Relaxed structures: I-42d CuInS2(110) on P21/m HfSe3(001)

1 cell of CuInS2(110) on 2 of HfSe3(001), with [1-1-1] along [1-10]; the film is strained by −3.1% and −4.2% in the plane and +3.7% along its normal. The learned potential PET-MAD placed the film on the substrate, for up to three pairs of terminations. DFT then relaxed up to 6 Å on each side of the interface, with the rest of the substrate held and the rest of the film rigid, and the same atoms of each slab alone.

The strained slab of I-42d CuInS2(110) alone (12 Cu, 12 In and 24 S atoms), relaxed in r2SCAN+rVV10:
48
Lattice="3.723 5.3766 0 -3.723 5.3766 0 0 0 35.84" pbc="T T F"
S 0.684 8.164 6.554
S 0.979 2.897 6.708
In -1.132 3.93 7.312
Cu -0.922 9.35 7.459
Cu 0.887 7.261 8.623
S 2.649 5.717 8.784
In 0.993 1.693 8.854
S -0.756 5.641 9.015
S 1 8.315 10.704
Cu -0.952 4.369 10.892
In 2.765 4.422 10.876
S 0.816 2.938 10.993
S -1.049 5.644 12.76
Cu 0.92 1.707 12.883
In 0.919 7.106 12.881
S 2.889 5.647 13.004
S 1.03 2.958 14.773
In -0.943 4.414 14.897
Cu 2.782 4.399 14.895
S 0.81 8.33 15.018
S 2.674 5.644 16.791
In 0.919 1.729 16.912
Cu 0.92 7.084 16.914
S -0.834 5.647 17.035
S 1.029 8.335 18.805
Cu -0.942 4.399 18.926
In 2.78 4.414 18.928
S 0.811 2.954 19.05
S -1.049 5.644 20.823
Cu 0.92 1.707 20.945
In 0.919 7.106 20.943
S 2.889 5.647 21.066
S 1.03 2.958 22.836
In -0.943 4.414 22.959
Cu 2.782 4.399 22.958
S 0.81 8.33 23.081
S 2.685 5.627 24.85
Cu 0.91 7.043 24.938
In 0.906 1.742 24.966
S -0.865 5.625 25.13
S 1.099 8.327 26.809
In 2.862 4.379 26.988
S 0.787 3.034 27.057
Cu -0.979 4.579 27.196
Cu -2.777 6.664 28.374
In 0.73 6.607 28.495
S 2.839 5.59 29.127
S -1.172 5.471 29.274
